Relaxed structures: amorphous SiO2/HfO2 with an oxide layer of 75% Ac and 25% Be

Each slab has the added oxide between SiO2 below and HfO2 above. Learned potentials melted, quenched and relaxed it. DFT then relaxed only its middle, for up to 12 steps.

A slab (Ac6Be2Hf24O107Si24), relaxed in r2SCAN:
163
Lattice="10.5 0 0 0 10.5 0 0 0 30" pbc="T T F"
O 4.485 0.013 5.101
O 4.401 7.62 5.163
O 4.502 2.638 5.647
O 2.312 8.982 5.741
Si 3.951 9.093 5.699
O 3.802 5.15 5.843
Si 5.057 1.201 6.098
O 6.688 1.162 6.262
Si 4.222 6.594 6.444
O 2.048 3.235 6.475
Si 3.596 3.694 6.491
O 0.42 6.954 6.877
Si 1.615 8.083 6.95
O 8.996 0.065 7.149
O 10.227 4.294 7.1
O 5.656 6.439 7.186
O 4.698 9.013 7.163
O 8.428 6.353 7.376
O 2.917 7.122 7.359
Si 7.608 0.792 7.579
O 4.47 0.941 7.615
Si 0.862 3.185 7.575
Si 9.959 5.845 7.616
O 0.477 1.61 7.758
O 0.916 9.347 7.751
Si 10.395 0.1 8.012
O 4.059 3.789 8.039
Si 6.963 6.134 8.078
Si 5.059 10.08 8.311
O 8.03 2.126 8.45
O 6.933 4.547 8.369
O 6.671 10.283 8.477
O 1.39 3.783 9.002
Si 7.189 3.245 9.241
O 10.254 5.89 9.192
O 6.931 6.992 9.413
Si 4.237 3.164 9.542
O 5.766 2.635 9.631
O 10.193 10.485 9.643
O 4.438 9.976 9.782
Si 0.793 4.965 9.992
O 3.358 1.891 10.057
O 8.077 3.572 10.527
O 1.992 5.888 10.503
O 8.948 8.307 10.489
O 4.091 4.328 10.668
Si 7.667 7.356 10.806
Si 4.016 0.618 10.911
Si 9.801 9.577 10.968
O 10.399 4.361 11.229
Si 3.251 5.499 11.457
O 8.313 6.03 11.491
Si 8.756 4.524 11.649
O 6.543 8.023 11.695
O 2.812 10.405 11.715
O 8.908 0.082 11.862
O 5.163 1.113 11.897
O 4.191 6.632 11.937
O 0.599 9.174 11.895
Ac 10.303 1.979 12.385
O 2.543 4.68 12.716
Be 5.437 7.239 12.68
Si 1.816 9.817 12.831
O 8.567 3.666 12.98
Ac 6.776 10.063 13.037
O 6.277 6.083 13.498
O 5.011 8.577 13.619
O 1.216 0.576 13.655
Ac 5.043 3.646 13.791
O 2.428 8.825 13.962
O 0.529 3.589 14.064
O 8.11 8.072 14.077
Si 1.725 4.666 14.155
Si 7.454 6.645 14.464
O 8.831 5.698 14.656
Si 3.874 8.435 14.75
O 4.351 1.741 14.892
O 9.2 1.798 14.9
O 1.29 6.021 14.891
O 3.868 6.883 15.129
O 2.86 4.103 15.174
O 7.39 0.031 15.333
O 6.862 3.768 15.339
Hf 9.062 3.811 15.347
Ac 10.085 7.702 15.744
Ac 1.764 1.708 15.887
Si 8.72 0.653 15.968
O 6.929 6.666 16.018
O 4.095 9.29 16.127
O 10.001 10.228 16.296
Hf 2.833 5.936 16.484
Ac 5.565 0.907 16.7
O 0.155 3.409 16.686
O 4.574 4.86 16.952
Hf 6.551 5 17.021
O 8.29 3.831 17.313
O 1.571 7.299 17.279
O 8.236 1.105 17.514
O 9.711 5.911 17.478
O 3.487 1.877 17.774
Be 4.21 8.783 17.791
O 8.962 8.469 17.944
O 2.21 4.598 17.98
O 1.052 0.77 18.088
O 5.989 3.35 18.35
O 3.997 7.181 18.326
O 5.521 9.585 18.393
Hf 0.231 4.389 18.479
O 2.9 9.369 18.541
Hf 3.989 3.689 18.58
Hf 9.86 10.3 18.587
O 6.785 6.165 18.831
Hf 7.924 2.793 19.006
Hf 8.767 6.807 18.958
Hf 1.971 7.656 19.221
Hf 2.724 0.673 19.283
O 9.512 1.715 19.655
O 0.441 6.179 19.74
O 8.96 4.427 19.791
O 0.448 8.884 19.789
O 6.565 1.556 20.038
Hf 6.585 9.978 20.039
O 3.946 4.971 20.131
Hf 5.064 6.67 20.07
O 1.139 3.45 20.189
O 8.551 9.838 20.182
O 3.827 2.439 20.332
O 1.318 0.61 20.707
O 6.279 8.144 20.834
O 3.892 10.472 20.852
O 8.948 7.217 20.981
O 3.165 7.438 21.006
Hf 0.044 2.093 21.389
Hf 2.74 3.807 21.58
Hf 10.195 5.596 21.737
Hf 5.353 1.941 21.781
O 5.938 5.877 21.823
Hf 10.03 9.057 21.77
O 6.232 10.486 21.97
O 1.687 5.356 22.115
Hf 2.591 0.265 22.35
O 9.781 3.689 22.396
Hf 7.453 7.308 22.431
O 9.739 0.521 22.492
O 1.839 2.193 22.522
O 4.473 3.817 22.624
O 7.261 2.396 22.688
O 1.305 9.32 22.653
O 0.219 7.231 22.901
Hf 2.31 7.389 22.905
O 8.395 8.987 23.049
O 8.517 5.73 23.137
O 4.307 1.007 23.174
Hf 8.029 0.646 23.608
Hf 5.114 5.53 23.647
O 3.427 9.121 23.605
Hf 5.347 9.572 23.587
Hf 8.153 3.773 23.822
O 5.912 7.601 23.757
O 3.36 6.261 24.149
O 6.499 4.531 24.621
O 8.751 2.117 24.727
O 6.587 10.454 24.778

A slab (Ac6Be2Hf24O107Si24), relaxed in r2SCAN:
163
Lattice="10.5 0 0 0 10.5 0 0 0 29" pbc="T T F"
O 0.985 2.749 5.054
O 1.237 5.369 5.181
O 4.037 5.784 5.252
O 2.121 0.061 5.428
O 10.129 0.573 5.429
O 2.299 7.861 5.406
O 9.185 4.072 5.637
O 6.572 4.59 5.74
Si 2.515 6.272 5.729
O 8.583 8.67 5.733
Si 1.067 1.28 5.763
O 7.373 2.01 5.816
Si 0.334 4.105 5.751
O 6.233 7.219 5.8
Si 5.492 5.781 6.066
Si 7.741 3.559 6.268
Si 1.964 9.177 6.303
Si 9.562 9.841 6.341
O 6.373 9.893 6.273
Si 7.108 8.425 6.432
Si 7.122 0.737 6.831
O 0.416 9.106 6.853
O 1.441 1.63 7.332
O 2.531 6.176 7.346
O 8.574 0.166 7.358
O 0.587 4.054 7.352
O 5.068 5.57 7.626
O 2.905 9.26 7.629
O 7.752 3.458 7.923
O 3.155 3.699 7.897
O 7.347 8.009 7.992
O 6.284 1.317 8.088
Si 1.657 3.068 8.068
Si 3.575 5.255 8.181
Si 7.024 2.46 9.011
Si 2.479 9.334 9.237
O 1.02 8.596 9.397
Si 7.312 7.525 9.516
O 1.371 2.994 9.634
O 6.764 6 9.576
O 5.912 3.436 9.687
O 4.003 5.38 9.756
O 2.35 0.334 9.918
O 8.911 7.565 9.853
O 8.066 1.659 9.978
Si 5.58 4.987 10.068
O 3.666 8.544 10.051
Si 10.161 8.519 10.283
O 6.368 8.424 10.517
O 9.55 9.994 10.487
Be 1.417 1.772 10.598
Be 3.519 0.813 10.879
O 4.843 0.146 11.025
Si 9.107 0.972 11.042
Si 4.896 9.042 11.057
O 10.465 1.802 11.291
O 0.176 7.711 11.604
O 2.78 1.902 11.718
O 5.723 5.076 11.681
O 8.004 3.49 11.848
Ac 10.227 4.409 11.967
Si 7.138 4.68 12.376
O 8.112 5.972 12.449
O 8.438 0.664 12.514
O 4.748 8.496 12.586
Si 2.833 2.674 13.139
Si 0.166 8.095 13.175
O 4.149 3.591 13.348
O 1.471 3.474 13.357
O 9.169 8.77 13.47
O 1.315 9.112 13.578
Ac 6.771 7.495 13.729
O 0.328 6.67 13.939
Si 8.681 10.314 13.852
O 6.504 4.62 13.975
O 9.43 3.832 14.247
O 4.456 6.183 14.166
O 2.869 1.642 14.434
Si 4.84 4.65 14.351
O 7.244 9.983 14.56
Ac 3.206 8.2 14.659
O 9.761 0.396 14.917
Hf 8.097 4.388 15.495
O 8.436 6.379 15.465
O 4.54 10.409 15.62
Ac 0.512 2.651 15.671
Si 3.36 0.972 15.826
O 4.722 4.224 15.913
O 1.609 4.983 15.927
Hf 10.478 6.201 15.916
O 7.055 2.794 15.964
O 5.468 8.067 16.116
O 1.973 0.286 16.389
O 1.009 7.995 16.352
Hf 6.431 9.791 16.411
Hf 10.418 9.842 16.592
O 9.607 4.359 16.83
O 8.514 9.056 16.844
O 3.807 2.07 16.96
Hf 3.1 4.428 17.299
Hf 5.906 2.81 17.494
O 9.991 0.968 17.65
O 3.116 6.431 17.587
O 6.375 0.855 17.736
O 10.008 6.741 17.942
O 6.624 6.381 17.963
O 1.667 3.441 18.169
Hf 4.802 7.476 18.174
Hf 8.21 7.622 18.443
O 6.217 8.956 18.431
Hf 1.57 7.607 18.478
O 4.727 4.211 18.573
O 3.283 8.773 18.621
O 0.577 9.37 18.641
O 7.278 3.648 18.707
Ac 2.824 0.711 19.036
Ac 10.171 4.439 19.371
Hf 9.849 0.241 19.587
Hf 6.345 5.168 19.614
Hf 6.62 0.071 19.665
O 8.393 9.22 19.659
O 4.945 1.144 20.029
O 8.137 6.274 20.017
O 1.168 6.488 19.995
O 4.912 6.642 19.979
O 8.168 1.302 20.052
O 0.888 1.405 20.124
O 2.932 5.239 21.729
O 6.441 5.243 21.724
O 9.938 5.243 21.731
O 2.934 10.487 21.727
O 6.443 10.49 21.724
O 9.944 10.489 21.72
O 2.937 2.511 21.927
O 6.439 2.514 21.917
O 9.938 2.517 21.918
O 2.947 7.764 21.924
O 6.446 7.767 21.915
O 9.949 7.764 21.923
Hf 1.185 1.397 22.21
Hf 4.689 1.399 22.212
Hf 8.191 1.399 22.206
Hf 1.196 6.647 22.217
Hf 4.696 6.65 22.21
Hf 8.195 6.65 22.211
Hf 2.937 3.982 23.312
Hf 6.441 3.984 23.306
Hf 9.938 3.983 23.312
Hf 2.947 9.232 23.312
Hf 6.448 9.232 23.307
Hf 9.948 9.235 23.308
O 1.19 0.021 23.681
O 4.692 0.023 23.68
O 8.2 0.023 23.675
O 1.184 2.83 23.739
O 4.691 2.834 23.737
O 8.187 2.833 23.735
O 1.19 5.272 23.689
O 4.688 5.274 23.678
O 8.187 5.275 23.684
O 1.2 8.079 23.744
O 4.702 8.082 23.738
O 8.195 8.083 23.736

A slab (Ac6Be2Hf24O107Si24), relaxed in r2SCAN:
163
Lattice="10.5 0 0 0 10.5 0 0 0 29" pbc="T T F"
O 5.09 1.649 5.104
O 2.459 2.173 5.12
O 3.092 10.142 5.087
O 7.808 2.2 5.369
O 2.63 7.328 5.394
Si 3.602 1.123 5.59
O 6.095 4.151 5.631
O 10.441 2.784 5.684
O 9.418 0.23 5.848
Si 6.279 2.517 5.821
O 2.141 4.635 5.777
O 0.182 6.115 5.84
Si 3.26 8.761 5.937
Si 1.507 3.139 6.016
Si 9.194 1.832 6.146
Si 1.749 6.162 6.17
O 4.846 8.746 6.16
O 8.343 5.433 6.277
O 9.32 8.074 6.404
Si 6.777 5.261 6.621
O 6.265 6.781 6.576
O 7.219 9.412 6.699
Si 9.443 6.507 6.776
Si 8.832 9.543 6.8
Si 6.088 8.315 7.067
O 3.617 1.126 7.22
O 6.202 2.205 7.42
O 2.619 8.9 7.415
O 1.699 2.822 7.611
O 8.988 1.961 7.77
O 1.749 6.509 7.777
O 6.53 4.688 8.121
Si 3.077 2.262 8.247
O 4.138 3.494 8.348
O 9.324 9.931 8.299
O 9.465 6.393 8.407
Si 5.746 3.326 8.498
Si 2.61 7.685 8.489
O 5.972 8.357 8.699
O 3.969 6.852 8.803
Si 9.278 0.895 8.951
O 0.221 1.188 9.578
O 2.813 1.569 9.688
Si 4.903 7.851 9.777
O 1.719 8.045 9.799
O 6.132 2.74 9.98
O 8.174 1.13 10.097
Ac 10.192 5.381 10.307
O 4.12 9.144 10.272
Si 1.455 1.224 10.561
Si 7.566 2.484 10.779
O 8.457 3.778 10.861
O 5.646 7.113 11.012
Si 1.473 8.691 11.283
O 1.78 10.337 11.306
O 10.332 8.51 11.383
Ac 4.684 0.544 11.621
O 1.27 2.438 11.603
O 1.729 5.04 11.662
O 3.829 3.184 11.907
O 7.847 8.124 12.019
Si 2.297 3.629 12.137
O 7.103 1.941 12.276
Si 6.276 7.812 12.351
Si 9.354 7.834 12.503
O 2.175 8.004 12.518
O 9.623 6.24 12.566
O 5.585 9.173 12.874
Be 3.975 3.051 13.534
O 6.157 6.768 13.573
O 8.381 0.065 13.68
Si 8.003 1.628 13.699
O 4.222 1.451 13.788
O 9.199 2.679 13.834
O 2.322 3.646 13.792
Ac 7.258 4.638 13.87
O 9.769 8.391 13.985
Ac 1.583 6.249 14.06
O 5.095 3.552 14.504
O 6.924 2.048 14.84
Si 9.334 9.773 14.773
Si 5.214 1.881 15.074
O 0.056 0.17 15.207
Ac 0.767 2.397 15.46
Ac 5.562 8.363 15.477
O 5.455 0.312 15.716
O 0.185 5.143 15.728
O 7.783 5.716 15.844
O 3.409 6.363 15.83
O 8.361 9.315 15.997
O 4.03 2.105 16.356
O 3.55 9.395 16.591
Be 4.23 0.354 16.675
O 9.439 3.057 16.905
Hf 9.177 5.062 16.986
Hf 3.094 5.9 17.643
O 1.685 1.364 17.823
O 6.596 8.266 17.775
O 1.961 4.126 17.895
O 1.79 7.553 17.997
Hf 8.198 9.486 17.989
O 7.029 0.772 18.098
O 7.519 4.059 18.194
O 4.139 0.545 18.317
Hf 3.406 2.572 18.253
O 4.505 4.508 18.287
O 9.592 0.45 18.468
Hf 8.437 2.228 18.454
Hf 3.225 9.075 18.489
O 4.263 7.268 18.61
O 10.12 5.627 18.82
O 9.441 8.213 18.807
Hf 0.739 0.917 19.47
Hf 6.079 4.147 19.542
Hf 0.542 7.46 19.525
Hf 0.834 4.202 19.61
Hf 5.965 7.8 19.613
Hf 5.725 0.637 19.658
O 4.8 2.472 19.728
O 10.017 2.648 19.682
O 1.631 9.482 19.854
O 4.642 9.357 19.979
O 7.233 2.401 20.143
O 2.082 2.504 20.073
O 1.909 5.894 20.11
O 6.792 5.992 20.077
O 7.217 9.47 20.056
O 0.746 0.714 21.727
O 5.995 0.709 21.739
O 0.741 4.21 21.727
O 5.991 4.204 21.741
O 0.743 7.711 21.729
O 5.992 7.7 21.74
O 3.275 0.708 21.923
O 8.523 0.707 21.932
O 3.271 4.213 21.925
O 8.518 4.204 21.94
O 3.272 7.711 21.925
O 8.521 7.706 21.935
Hf 2.157 2.46 22.206
Hf 7.406 2.454 22.227
Hf 2.156 5.961 22.209
Hf 7.406 5.955 22.227
Hf 2.158 9.461 22.209
Hf 7.41 9.456 22.223
Hf 4.741 0.707 23.319
Hf 9.998 0.708 23.318
Hf 4.739 4.208 23.321
Hf 9.998 4.205 23.319
Hf 4.74 7.707 23.321
Hf 9.996 7.707 23.319
O 0.794 2.46 23.684
O 3.594 2.459 23.735
O 6.036 2.454 23.699
O 0.792 5.958 23.685
O 3.594 5.961 23.74
O 6.037 5.953 23.699
O 8.852 5.958 23.749
O 0.792 9.463 23.683
O 3.593 9.459 23.743
O 6.036 9.457 23.69
O 8.85 9.458 23.749
O 8.851 2.454 23.752

A slab (Ac6Be2Hf24O107Si24), relaxed in r2SCAN:
163
Lattice="10.5 0 0 0 10.5 0 0 0 29" pbc="T T F"
O 4.387 8.602 5.057
O 2.157 7.042 5.197
O 7.006 9.18 5.222
O 1.742 9.541 5.275
O 4.971 0.527 5.467
O 9.665 8.575 5.484
Si 2.89 8.423 5.632
Si 5.517 9.542 5.774
O 5.868 2.868 5.912
O 2.182 4.626 5.936
O 10.315 5.756 5.877
O 10.125 0.453 6.005
O 7.888 6.806 5.981
O 8.047 4.34 6.081
Si 8.16 8.385 6.056
Si 0.329 9.527 6.095
O 3.144 2.26 6.22
Si 1.388 6 6.174
Si 4.702 1.822 6.378
O 0.4 2.81 6.395
Si 8.85 5.644 6.545
Si 1.938 3.24 6.699
Si 7.188 3.207 6.803
Si 9.874 1.693 6.976
O 8.286 2.009 6.959
O 3.113 8.473 7.249
O 5.635 9.435 7.387
O 8.072 8.752 7.65
O 0.643 9.047 7.632
O 1.496 6.551 7.706
O 4.987 1.571 7.971
O 8.966 5.626 8.169
Si 1.843 8.073 8.174
O 1.97 3.516 8.284
O 6.578 3.609 8.273
O 10.328 1.296 8.461
Si 6.776 9.222 8.514
Si 5.549 2.639 9.108
O 6.855 7.282 9.444
Si 8.271 6.338 9.477
O 6.853 10.148 9.735
O 4.164 3.145 9.767
Si 2.574 3.47 9.763
O 1.593 8.088 9.791
O 9.427 3.035 9.937
Si 0.026 1.844 9.99
O 9.41 7.358 10.054
O 6.686 2.446 10.271
O 1.54 2.384 10.429
O 7.962 5.053 10.415
O 2.501 4.918 10.471
Si 8.033 3.441 10.664
Be 5.838 6.997 10.749
Si 0.319 7.712 10.779
O 10.21 0.694 11.057
O 5.611 5.64 11.44
O 5.211 8.187 11.515
O 0.637 6.346 11.631
Si 2.081 5.612 11.866
O 0.021 8.791 11.941
Ac 6.795 0.554 12.085
O 8.12 2.919 12.147
O 4.686 1.148 12.206
O 3.037 6.81 12.337
Si 10.371 10.386 12.503
Si 4.333 7.693 12.789
O 1.881 4.384 12.915
Si 5.941 5.382 12.998
O 8.967 0.005 13.271
O 7.519 5.248 13.289
O 1.167 0.239 13.374
Be 8.305 3.733 13.473
Ac 3.148 1.893 13.589
O 5.279 4.061 13.716
O 9.808 4.225 13.749
O 5.287 6.725 13.743
Ac 9.246 6.852 13.933
O 4.002 8.831 13.898
Si 0.82 4.372 14.225
O 7.5 2.756 14.526
O 0.987 5.827 14.9
O 1.375 3.159 15.116
Si 6.138 3.485 15.063
O 6.021 0.009 15.276
O 7.245 7.856 15.279
Hf 5.442 8.691 15.391
O 9.739 8.729 15.393
O 5.066 2.471 15.7
Ac 8.579 0.796 15.92
O 2.842 0.98 15.88
Ac 1.502 9.373 15.88
O 6.6 4.701 16.001
O 9.287 5.959 16.329
O 0.365 0.908 16.891
O 2.334 7.256 16.856
Hf 8.511 7.856 16.922
Hf 4.648 0.911 16.951
Hf 1.657 2.428 17.012
O 4.334 9.3 16.95
Hf 1 5.84 17.075
Hf 8.047 4.603 17.371
O 7.775 2.556 17.451
O 2.435 4.391 17.513
O 10.342 3.848 17.624
O 7.819 9.579 17.579
O 10.401 7.853 17.782
O 7.124 6.752 17.95
O 3.397 2.099 18.106
O 5.824 0.684 18.572
O 6.829 4.385 18.913
Ac 3.468 7.705 19.006
O 1.09 5.877 19.184
Hf 7.004 2.33 19.37
Hf 3.522 3.867 19.387
O 4.639 5.634 19.468
O 9.017 5.739 19.453
Hf 7.084 9.698 19.497
Hf 10.369 4.164 19.665
Hf 10.339 7.439 19.704
Hf 6.676 6.171 19.806
O 8.092 0.737 19.876
O 5.626 8.156 20.015
O 5.112 2.907 20.116
O 1.683 3.264 20.057
O 8.488 8.252 20.092
O 8.76 3.139 20.152
O 1.532 8.345 20.157
O 3.402 4.479 21.767
O 6.904 4.475 21.767
O 10.402 4.478 21.766
O 3.409 9.724 21.763
O 6.903 9.727 21.765
O 10.41 9.729 21.762
O 6.901 1.95 21.958
O 3.405 1.951 21.953
O 10.403 1.953 21.96
O 3.403 7.199 21.963
O 6.907 7.197 21.955
O 10.399 7.201 21.961
Hf 1.654 3.068 22.246
Hf 5.152 3.07 22.248
Hf 8.651 3.068 22.248
Hf 1.652 8.315 22.246
Hf 5.156 8.316 22.247
Hf 8.652 8.318 22.246
Hf 3.406 0.48 23.344
Hf 6.902 0.482 23.349
Hf 10.405 0.48 23.346
Hf 3.4 5.729 23.353
Hf 6.903 5.731 23.35
Hf 10.398 5.73 23.351
O 1.65 4.434 23.722
O 5.15 4.438 23.723
O 8.651 4.438 23.722
O 1.657 9.684 23.717
O 5.157 9.687 23.719
O 8.657 9.691 23.714
O 1.657 1.626 23.77
O 5.151 1.631 23.776
O 8.651 1.63 23.775
O 1.647 6.876 23.776
O 5.156 6.879 23.774
O 8.649 6.882 23.781

A slab (Ac6Be2Hf24O107Si24), relaxed in r2SCAN:
163
Lattice="10.5 0 0 0 10.5 0 0 0 29" pbc="T T F"
O 1.002 2.716 5.141
O 2.104 0.169 5.204
O 2.278 7.878 5.163
O 9.487 4.816 5.258
O 1.642 5.239 5.27
O 3.65 2.209 5.406
O 10.461 9.365 5.465
Si 0.465 4.179 5.683
Si 1.547 9.244 5.745
Si 2.14 1.703 5.756
O 4.192 6.049 5.848
O 9.032 7.354 5.849
O 7.857 9.764 5.812
O 6.905 5.936 5.906
Si 2.596 6.413 5.868
O 5.622 3.816 6.005
Si 8.516 5.862 6.119
O 6.033 1.217 6.178
Si 9.152 8.893 6.277
Si 4.952 2.414 6.354
Si 5.515 5.344 6.521
Si 6.982 0.121 6.88
O 0.287 3.91 7.273
O 1.738 9.137 7.348
O 2.01 1.713 7.392
O 2.138 6.531 7.423
O 8.753 5.523 7.683
O 6.092 9.52 7.71
O 8.085 0.843 7.863
O 4.447 2.524 7.904
O 9.304 9.105 7.912
O 5.449 5.414 8.157
Si 2.284 7.912 8.245
O 3.814 0.083 8.272
Si 3.244 1.565 8.434
Si 9.769 4.477 8.373
O 3.886 8.082 8.494
Si 4.805 9.402 8.681
Si 8.825 10.232 8.944
O 8.889 3.263 8.963
O 0.1 5.279 9.517
O 1.444 8.054 9.602
Si 5.349 4.977 9.722
O 2.767 2.072 9.898
O 6.348 3.698 9.899
O 10.173 10.181 9.912
O 7.732 9.71 10.001
O 3.879 4.44 10.106
Si 7.915 3.613 10.208
O 5.197 9.617 10.231
Si 0.252 8.728 10.473
O 8.319 5.134 10.633
O 9.603 7.542 10.569
Si 9.717 5.94 10.711
O 5.697 6.154 10.798
Si 3.157 3.268 10.943
Si 6.565 9.653 11.094
O 8.26 2.478 11.276
O 1.89 3.936 11.713
O 0.818 8.937 11.966
O 6.703 0.45 12.054
O 4.074 2.623 12.117
O 10.344 5.471 12.146
O 6.444 8.346 12.063
O 2.194 6.593 12.186
Si 6.18 6.699 12.272
Si 7.835 1.56 12.555
Si 1.447 5.252 12.568
O 3.135 0.094 12.693
Be 1.815 7.968 12.686
O 7.438 6.006 12.921
O 9.119 0.821 13.148
Si 3.688 1.5 13.252
O 5.015 6.663 13.445
O 7.316 2.606 13.678
Ac 0.752 0.115 13.852
Ac 8.858 4.586 14.109
O 2.124 8.427 14.133
Ac 4.606 9.173 14.12
O 4.95 1.131 14.177
O 2.434 2.058 14.175
O 1.3 4.983 14.173
Be 5.142 6.207 14.911
O 7.123 9.353 15.12
O 9.272 6.693 15.255
Ac 6.86 1.26 15.696
Ac 2.822 3.731 15.809
O 6.384 6.4 15.822
Ac 1.033 7.209 15.839
O 3.98 5.977 15.935
O 10.448 9.517 15.931
Hf 7.831 7.819 16.036
O 9.361 3.098 16.079
O 4.625 9.805 16.433
O 4.95 2.831 16.474
O 8.827 0.883 17.725
O 1.164 4.084 17.706
Hf 5.232 6.209 17.656
O 8.941 8.179 17.692
Hf 10.1 2.622 17.779
O 0.98 1.053 17.866
O 6.486 7.96 17.86
O 1.249 8.318 17.936
Hf 10.224 9.751 17.932
O 6.502 4.584 17.995
O 6.088 1.011 18.179
Hf 5.067 9.519 18.265
Hf 5.169 2.988 18.401
O 3.911 4.788 18.441
O 4.017 7.638 18.527
O 3.413 2.485 19.211
O 8.779 2.975 19.232
O 3.458 10.018 19.333
Hf 2.176 4.373 19.439
Hf 7.671 0.937 19.49
O 8.89 6.227 19.529
Hf 7.831 7.948 19.51
Hf 2.333 8.129 19.526
Hf 2.103 1.007 19.57
Hf 7.706 4.699 19.629
O 8.868 9.758 19.664
O 1.565 6.24 19.921
O 0.991 2.76 20.04
O 6.316 6.308 19.989
O 6.365 9.703 19.979
O 1.01 9.772 20.017
O 6.377 2.788 20.058
O 2.273 1.018 21.665
O 7.52 1.014 21.653
O 2.276 4.516 21.671
O 7.523 4.521 21.655
O 2.273 8.011 21.664
O 7.521 8.013 21.659
O 4.993 1.007 21.853
O 10.249 1.017 21.854
O 4.998 4.51 21.862
O 10.25 4.513 21.859
O 4.997 8.008 21.859
O 10.248 8.015 21.853
Hf 6.109 2.759 22.137
Hf 0.867 6.264 22.15
Hf 6.115 6.26 22.147
Hf 0.864 9.764 22.144
Hf 6.111 9.76 22.142
Hf 0.867 2.765 22.153
Hf 3.529 1.006 23.249
Hf 8.776 1.014 23.238
Hf 8.777 4.513 23.241
Hf 3.529 8.006 23.25
Hf 8.779 8.014 23.241
Hf 3.532 4.507 23.255
O 2.237 2.759 23.628
O 7.484 2.766 23.604
O 2.237 6.266 23.627
O 7.486 6.265 23.62
O 2.237 9.763 23.616
O 7.485 9.77 23.611
O 4.681 2.754 23.672
O 9.925 2.763 23.674
O 4.68 6.256 23.677
O 9.926 6.266 23.668
O 4.68 9.756 23.675
O 9.926 9.764 23.667

A slab (Ac6Be2Hf24O107Si24), relaxed in r2SCAN:
163
Lattice="10.5 0 0 0 10.5 0 0 0 29" pbc="T T F"
O 3.56 4.599 5.024
O 1.228 3.155 5.226
O 6.222 5.467 5.278
O 5.62 2.829 5.35
O 1.014 5.761 5.377
O 0.452 0.403 5.621
O 6.392 0.08 5.735
Si 5.069 4.354 5.67
Si 2.032 4.522 5.675
O 8.871 6.285 5.691
O 6.923 8.059 5.799
O 0.21 8.219 5.881
Si 7.275 6.494 6.033
Si 0.953 1.858 6.188
Si 10.4 6.647 6.178
Si 6.131 1.59 6.302
Si 7.186 9.444 6.614
Si 10.399 9.663 6.554
O 8.786 9.761 6.724
O 2.431 1.623 6.797
O 7.603 1.926 6.861
O 10.278 2.245 7.242
O 4.848 4.446 7.277
O 2.263 4.556 7.287
O 5.017 1.381 7.455
O 8.531 4.134 7.617
O 7.056 6.276 7.624
Si 8.781 2.547 7.749
O 0.083 6.417 7.788
Si 3.51 1.493 7.989
O 0.661 9.747 7.999
O 6.623 9.384 8.149
Si 3.548 4.322 8.246
Si 7.683 5.137 8.555
O 3.064 0.186 8.798
O 3.448 2.837 8.894
Si 1.438 10.493 9.235
O 8.593 2.099 9.278
O 0.317 4.081 9.312
Si 10.404 5.7 9.266
O 6.731 4.026 9.436
O 3.735 5.259 9.518
O 0.891 1.482 9.641
O 8.769 5.763 9.576
Si 6.514 10.073 9.611
O 6.227 1.246 9.781
Si 7.233 2.558 10.031
O 7.973 9.808 10.277
Si 0.705 2.933 10.409
O 0.762 6.412 10.377
O 5.291 9.396 10.428
Be 4.852 5.31 10.645
O 1.388 9.608 10.556
O 5.35 6.734 10.884
O 2.039 3.272 11.238
Si 4.874 8.133 11.414
Ac 4.076 1.881 11.565
O 7.522 2.657 11.607
O 10.062 3.025 11.577
O 3.241 8.17 11.612
O 4.674 4.317 11.819
Si 8.192 10.07 11.855
Ac 2.217 5.652 11.982
Si 2.087 9.319 12.004
O 9.329 0.653 12.145
Si 8.934 2.225 12.411
O 6.752 0.181 12.464
O 2.74 0.128 12.661
O 8.108 8.742 12.793
O 5.428 8.437 12.917
O 0.989 8.575 12.909
Be 5.005 4 13.372
Si 6.658 9.328 13.435
O 0.39 6.119 13.563
O 4.271 2.629 13.719
O 8.758 2.605 13.932
Si 0.865 7.527 14.187
O 5.81 4.83 14.313
Ac 8.271 5.107 14.289
O 2.375 7.433 14.776
O 6.71 9.703 14.945
Ac 2.818 1.404 15.336
O 10.395 8.17 15.289
O 8.002 7.178 15.623
O 0.562 2.173 15.98
O 4.955 7.305 15.959
O 9.999 5.024 16.222
O 2.796 3.751 16.256
Ac 8.617 1.453 16.446
O 7.464 4.189 16.364
Si 9.237 7.975 16.378
Hf 3.2 8.228 16.443
O 4.551 9.907 16.386
Hf 6.476 8.403 16.534
O 1.814 9.776 16.51
Ac 4.998 4.918 16.738
O 8.519 9.353 16.806
Hf 0.911 3.832 16.942
O 2.912 6.712 17.716
O 9.65 7.12 17.724
Hf 8.435 5.139 17.788
O 6.838 6.627 17.838
O 6.365 1.456 17.878
O 3.085 1.282 18.012
O 9.536 3.362 18.122
O 10.218 0.752 18.232
Hf 4.863 0.111 18.265
O 6.074 9.023 18.441
Hf 1.518 10.364 18.393
O 3.378 9.185 18.703
O 1.41 3.437 18.955
O 7.213 4.151 19.025
O 4.612 3.582 19.147
O 1.059 8.782 19.453
Hf 10.121 2.175 19.624
Hf 6.456 2.534 19.631
Hf 2.863 7.4 19.608
Hf 3.063 2.557 19.66
Hf 6.745 7.517 19.674
Hf 9.903 7.677 19.726
O 8.32 8.775 19.859
O 4.757 1.109 20.123
O 8.26 1.559 20.118
O 8.398 6.224 20.074
O 4.775 6.744 20.1
O 1.395 1.122 20.168
O 1.228 6.357 20.185
O 3.034 2.357 21.794
O 6.537 2.36 21.791
O 10.028 2.363 21.795
O 3.05 7.606 21.787
O 6.544 7.609 21.787
O 10.036 7.611 21.794
O 3.043 5.079 21.987
O 6.543 5.081 21.989
O 10.042 5.084 21.997
O 3.039 10.331 21.983
O 6.543 10.334 21.982
O 10.041 10.333 21.986
Hf 1.29 0.946 22.276
Hf 4.791 0.948 22.272
Hf 8.291 0.952 22.274
Hf 1.295 6.194 22.277
Hf 4.794 6.197 22.273
Hf 8.291 6.2 22.279
Hf 3.04 3.61 23.38
Hf 6.539 3.611 23.379
Hf 10.038 3.611 23.384
Hf 3.045 8.859 23.372
Hf 6.544 8.862 23.372
Hf 10.042 8.863 23.377
O 1.284 2.314 23.75
O 4.789 2.317 23.747
O 1.3 7.565 23.744
O 4.798 7.567 23.745
O 8.284 2.318 23.752
O 1.294 4.756 23.809
O 4.788 4.76 23.805
O 8.289 4.761 23.809
O 8.288 7.569 23.751
O 1.292 10.006 23.803
O 4.792 10.01 23.797
O 8.294 10.012 23.8
